Relaxed structures: C2/m As2Te3(100) on I4/m Ba2CaWO6(101)

3 cells of As2Te3(100) on 4 of Ba2CaWO6(101), with [001] along [13-1]; the film is strained by +2.4% and −1.8% in the plane and +0.1% along its normal. The learned potential PET-MAD placed the film on the substrate, for up to three pairs of terminations. DFT then relaxed up to 6 Å on each side of the interface, with the rest of the substrate held and the rest of the film rigid, and the same atoms of each slab alone.

The interface (48 As, 32 Ba, 16 Ca, 96 O, 72 Te and 16 W atoms), relaxed in r2SCAN+rVV10:
280
Lattice="-8.8871 5.1322 0 -5.9248 -10.2644 0 0 0 64" pbc="T T F"
Ca -8.843 -8.51 7.68
Ca -5.881 -3.378 7.68
O -7.421 -7.241 8.604
O -4.458 -2.109 8.604
O -5.58 -5.193 8.717
O -7.579 -2.674 8.729
O -2.617 -0.061 8.717
O -4.617 2.458 8.729
O -4.742 -7.843 8.764
O -11.699 -5.287 8.833
Ba -14.635 -5.214 8.832
O -1.779 -2.711 8.764
O -8.736 -0.155 8.833
Ba -11.672 -0.082 8.832
Ba -9.044 -5.019 8.948
O -10.323 -2.413 8.894
Ba -6.081 0.113 8.948
O -7.361 2.72 8.894
W -11.858 -6.83 9.824
W -5.893 -6.837 9.764
W -8.896 -1.697 9.824
W -2.931 -1.705 9.764
O -6.169 -8.399 10.885
O -4.481 -6.21 10.92
O -7.191 -5.89 10.919
O -3.206 -3.267 10.885
O -1.518 -1.077 10.92
O -4.228 -0.757 10.919
O -10.374 -6.194 10.967
O -13.115 -5.934 11.014
Ba -11.829 -3.421 10.992
O -8.945 -3.277 11.016
O -7.411 -1.062 10.967
O -10.153 -0.801 11.014
Ba -8.867 1.711 10.992
O -5.983 1.855 11.016
Ba -5.96 -3.412 11.155
Ba -2.997 1.72 11.155
Ca -5.932 -10.255 12.285
Ca -8.88 -5.134 12.304
Ca -2.97 -5.123 12.285
Ca -5.917 -0.001 12.304
Ba -11.85 -6.839 13.492
Ba -5.925 -6.838 13.492
Ba -8.887 -1.706 13.492
Ba -2.962 -1.706 13.492
O -8.887 -6.981 13.593
O -13.246 -4.179 13.624
O -10.53 -4.223 13.562
O -7.321 -4.179 13.624
O -4.605 -4.223 13.562
O -11.85 -1.849 13.593
O -5.925 -1.849 13.593
O -7.567 0.909 13.562
O -1.643 0.909 13.562
O -10.283 0.953 13.624
O -4.359 0.953 13.624
O -8.887 3.284 13.593
W -8.887 -8.55 14.702
W -11.85 -3.417 14.702
W -5.925 -3.417 14.702
W -8.887 1.715 14.702
O -7.491 -7.788 15.78
O -10.207 -7.744 15.842
O -11.85 -4.986 15.811
O -5.925 -4.986 15.811
O -10.453 -2.656 15.78
O -4.529 -2.656 15.78
O -13.169 -2.612 15.842
O -7.245 -2.611 15.842
O -8.887 0.146 15.811
O -2.962 0.146 15.811
O -10.207 2.521 15.842
O -7.491 2.477 15.78
Ba -5.925 -10.261 15.911
Ba -8.887 -5.129 15.911
Ba -2.962 -5.128 15.911
Ba -5.925 0.004 15.911
Ca -11.85 -6.84 17.121
Ca -5.925 -6.84 17.121
Ca -8.887 -1.708 17.121
Ca -2.962 -1.708 17.121
Ba -8.887 -8.551 18.33
Ba -11.85 -3.419 18.33
Ba -5.925 -3.419 18.33
Ba -8.887 1.714 18.33
O -5.925 -8.693 18.431
O -7.567 -5.936 18.4
O -8.887 -3.561 18.431
O -2.962 -3.561 18.431
O -10.53 -0.803 18.4
O -4.605 -0.804 18.4
O -5.925 1.571 18.431
O -7.567 4.329 18.4
O -10.283 -5.892 18.462
O -4.359 -5.892 18.462
O -7.321 -0.759 18.462
O -1.396 -0.759 18.462
W -5.925 -10.262 19.54
W -8.887 -5.13 19.54
W -2.962 -5.13 19.54
W -5.925 0.002 19.54
O -8.887 -6.699 20.649
O -13.416 -4.368 20.618
O -7.491 -4.368 20.618
O -11.85 -1.567 20.649
O -5.925 -1.567 20.649
O -10.453 0.764 20.618
O -4.529 0.764 20.618
O -8.887 3.566 20.649
O -7.245 -9.456 20.68
Ba -11.85 -6.841 20.75
Ba -5.925 -6.841 20.75
O -10.207 -4.324 20.68
O -4.282 -4.324 20.68
Ba -8.887 -1.709 20.75
Ba -2.962 -1.709 20.75
O -7.245 0.808 20.68
Ca -11.85 -3.422 21.94
Ca -5.928 -3.41 21.939
Ca -8.88 1.704 21.937
Ca -2.97 1.707 21.937
Ba -8.888 -5.121 23.107
Ba -5.904 -0.01 23.133
O -4.664 -7.741 23.235
O -5.86 -5.272 23.227
O -7.391 -7.493 23.261
O -11.671 -5.291 23.298
Ba -2.971 -5.131 23.255
O -7.582 -2.632 23.34
O -1.653 -2.602 23.307
O -10.307 -2.402 23.32
O -4.393 -2.394 23.276
O -8.704 -0.171 23.269
O -2.89 -0.144 23.259
Ba -0.013 -0.011 23.256
O -4.618 2.504 23.317
O -7.316 2.707 23.296
W -5.956 -6.828 24.393
W -2.955 -1.72 24.449
W -8.91 -1.693 24.475
W -5.935 3.417 24.467
Ba -11.947 -3.405 25.33
Ba -5.847 -3.441 25.329
Ba -2.908 1.638 25.332
Ba -8.89 1.716 25.321
O -6.109 -8.399 25.403
O -4.491 -6.152 25.352
O -13.126 -5.907 25.413
O -10.135 -0.706 25.42
O -10.37 -6.229 25.543
O -7.248 -5.871 25.483
O -3.161 -3.248 25.491
O -1.581 -0.973 25.462
O -4.324 -0.762 25.485
O -6.1 1.803 25.546
O -9.109 -3.295 25.553
O -7.411 -1.068 25.55
Ca -8.907 -5.125 26.656
Ca -5.911 -0.022 26.728
Te -5.829 -9.339 27.864
Te -3.762 -5.795 27.864
Te -1.941 -2.385 27.988
As -12.551 -3.093 29.092
As -10.514 0.336 29.17
As -8.577 3.697 29.157
Te -5.662 -2.495 29.312
Te -3.696 0.906 29.315
Te -7.569 -5.971 29.391
As -7.114 -8.547 30.457
As -5.108 -5.073 30.462
As -3.233 -1.634 30.517
Te -11.369 -6.057 30.702
Te -9.395 -2.636 30.699
Te -7.407 0.779 30.719
Te -4.597 -7.686 31.496
Te -0.635 -0.871 31.547
Te -2.597 -4.256 31.556
As -6.808 -1.848 31.748
As -8.749 -5.293 31.766
As -4.828 1.575 31.75
Te -8.306 -7.834 32.878
Te -6.325 -4.402 32.876
Te -4.396 -0.96 32.916
As -12.377 -5.474 33.047
As -10.401 -2.054 33.046
As -8.436 1.375 33.057
Te -10.168 -4.467 34.258
Te -8.193 -1.046 34.258
Te -6.218 2.376 34.258
Te -5.164 -7.39 35.236
Te -3.189 -3.969 35.236
Te -1.214 -0.547 35.236
As -13.809 -4.657 36.454
As -11.834 -1.236 36.454
As -9.859 2.186 36.454
Te -9.079 -7.368 36.634
Te -7.104 -3.947 36.634
Te -5.129 -0.525 36.634
As -6.625 -6.503 37.741
As -4.65 -3.082 37.741
As -2.675 0.339 37.741
Te -10.862 -4.051 38.006
Te -8.887 -0.63 38.006
Te -6.912 2.792 38.006
Te -5.979 -9.179 38.797
Te -4.004 -5.757 38.797
Te -2.029 -2.336 38.797
As -10.215 -6.729 39.056
As -8.24 -3.308 39.056
As -6.265 0.114 39.056
Te -7.76 -5.862 40.164
Te -5.785 -2.441 40.164
Te -3.81 0.981 40.164
As -11.931 -3.477 40.349
As -9.956 -0.055 40.349
As -7.981 3.366 40.349
Te -11.681 -5.875 41.566
Te -9.706 -2.454 41.566
Te -7.731 0.968 41.566
Te -6.676 -8.798 42.544
Te -4.702 -5.376 42.544
Te -2.727 -1.955 42.544
As -13.347 -2.643 43.762
As -11.372 0.778 43.762
As -9.397 4.2 43.762
Te -8.617 -5.354 43.942
Te -6.641 -1.933 43.942
Te -4.667 1.488 43.942
As -8.137 -7.911 45.049
As -6.162 -4.49 45.049
As -4.187 -1.068 45.049
Te -12.374 -5.459 45.314
Te -10.399 -2.037 45.314
Te -8.424 1.384 45.314
Te -5.516 -7.165 46.105
Te -3.541 -3.744 46.105
Te -1.566 -0.322 46.105
As -9.753 -4.715 46.364
As -7.778 -1.294 46.364
As -5.803 2.128 46.364
Te -9.272 -7.27 47.473
Te -7.297 -3.848 47.473
Te -5.322 -0.427 47.473
As -13.443 -4.884 47.657
As -11.468 -1.463 47.657
As -9.493 1.958 47.657
Te -11.218 -3.861 48.874
Te -9.243 -0.44 48.874
Te -7.268 2.982 48.874
Te -6.214 -6.784 49.852
Te -4.239 -3.362 49.852
Te -2.264 0.059 49.852
As -5.972 -9.183 51.07
As -3.997 -5.762 51.07
As -2.022 -2.34 51.07
Te -10.119 -6.793 51.239
Te -8.144 -3.372 51.239
Te -6.169 0.05 51.239
As -7.665 -5.931 52.372
As -5.69 -2.51 52.372
As -3.715 0.912 52.372
Te -11.865 -3.505 52.672
Te -9.89 -0.083 52.672
Te -7.915 3.338 52.672
Te -7.026 -8.577 53.402
Te -5.051 -5.155 53.402
Te -3.076 -1.734 53.402
As -11.19 -6.178 53.676
As -9.215 -2.757 53.676
As -7.24 0.665 53.676
Te -8.741 -5.314 54.815
Te -6.766 -1.892 54.815
Te -4.791 1.529 54.815
As -12.831 -2.954 55.045
As -10.856 0.467 55.045
As -8.881 3.889 55.045
Te -12.608 -5.36 56.245
Te -10.633 -1.938 56.245
Te -8.658 1.483 56.245

The strained slab of C2/m As2Te3(100) alone (48 As and 72 Te atoms), relaxed in r2SCAN+rVV10:
120
Lattice="-8.8871 5.1322 0 -5.9248 -10.2644 0 0 0 43.2" pbc="T T F"
Te -5.825 -9.265 7.484
Te -3.85 -5.843 7.484
Te -1.875 -2.422 7.484
As -12.511 -3.123 8.675
As -10.536 0.299 8.675
As -8.561 3.72 8.675
Te -7.688 -5.909 8.871
Te -5.714 -2.487 8.871
Te -3.739 0.934 8.871
As -7.246 -8.445 10.003
As -5.271 -5.023 10.003
As -3.296 -1.602 10.003
Te -11.409 -6.042 10.243
Te -9.434 -2.62 10.242
Te -7.459 0.801 10.242
Te -4.603 -7.69 11.036
Te -2.628 -4.268 11.037
Te -0.653 -0.847 11.036
As -8.811 -5.26 11.293
As -6.836 -1.839 11.293
As -4.861 1.582 11.293
Te -8.355 -7.807 12.418
Te -6.38 -4.385 12.419
Te -4.405 -0.964 12.419
As -12.455 -5.433 12.575
As -10.48 -2.012 12.574
As -8.504 1.409 12.574
Te -10.248 -4.425 13.805
Te -8.274 -1.004 13.805
Te -6.299 2.417 13.805
Te -5.244 -7.348 14.783
Te -3.269 -3.927 14.783
Te -1.294 -0.505 14.783
As -13.889 -4.615 16.001
As -11.915 -1.194 16.001
As -9.94 2.228 16.001
Te -9.159 -7.326 16.181
Te -7.184 -3.905 16.181
Te -5.209 -0.483 16.181
As -6.705 -6.462 17.288
As -4.73 -3.04 17.288
As -2.755 0.381 17.288
Te -10.942 -4.009 17.553
Te -8.967 -0.588 17.553
Te -6.992 2.834 17.553
Te -6.059 -9.137 18.344
Te -4.084 -5.715 18.344
Te -2.109 -2.294 18.344
As -10.295 -6.687 18.602
As -8.32 -3.266 18.602
As -6.346 0.156 18.602
Te -7.84 -5.82 19.712
Te -5.865 -2.399 19.712
Te -3.89 1.023 19.712
As -12.011 -3.435 19.896
As -10.036 -0.013 19.896
As -8.061 3.408 19.896
Te -11.761 -5.833 21.113
Te -9.786 -2.412 21.113
Te -7.811 1.01 21.113
Te -6.757 -8.756 22.091
Te -4.782 -5.334 22.091
Te -2.807 -1.913 22.091
As -4.54 -7.734 23.309
As -2.565 -4.312 23.309
As -0.59 -0.891 23.309
Te -8.697 -5.313 23.489
Te -6.722 -1.891 23.489
Te -4.747 1.53 23.489
As -8.217 -7.869 24.596
As -6.242 -4.448 24.596
As -4.267 -1.026 24.596
Te -12.454 -5.417 24.861
Te -10.479 -1.995 24.861
Te -8.505 1.426 24.861
Te -5.596 -7.123 25.653
Te -3.622 -3.702 25.653
Te -1.647 -0.28 25.653
As -9.833 -4.673 25.911
As -7.858 -1.252 25.911
As -5.883 2.17 25.911
Te -9.352 -7.228 27.02
Te -7.377 -3.807 27.02
Te -5.402 -0.385 27.02
As -13.524 -4.843 27.204
As -11.549 -1.421 27.204
As -9.574 2 27.204
Te -11.298 -3.819 28.421
Te -9.323 -0.398 28.421
Te -7.348 3.024 28.421
Te -6.294 -6.742 29.399
Te -4.319 -3.32 29.399
Te -2.344 0.101 29.399
As -6.052 -9.141 30.617
As -4.077 -5.72 30.617
As -2.102 -2.298 30.617
Te -10.199 -6.751 30.787
Te -8.224 -3.33 30.787
Te -6.249 0.092 30.787
As -7.746 -5.889 31.919
As -5.771 -2.468 31.919
As -3.796 0.954 31.919
Te -11.945 -3.463 32.219
Te -9.97 -0.042 32.219
Te -7.995 3.38 32.219
Te -7.106 -8.535 32.949
Te -5.131 -5.114 32.949
Te -3.156 -1.692 32.949
As -11.27 -6.136 33.223
As -9.295 -2.715 33.223
As -7.32 0.707 33.223
Te -8.821 -5.272 34.362
Te -6.846 -1.85 34.362
Te -4.871 1.571 34.362
As -12.911 -2.912 34.592
As -10.936 0.509 34.592
As -8.961 3.931 34.592
Te -12.688 -5.318 35.793
Te -10.713 -1.896 35.793
Te -8.738 1.525 35.793
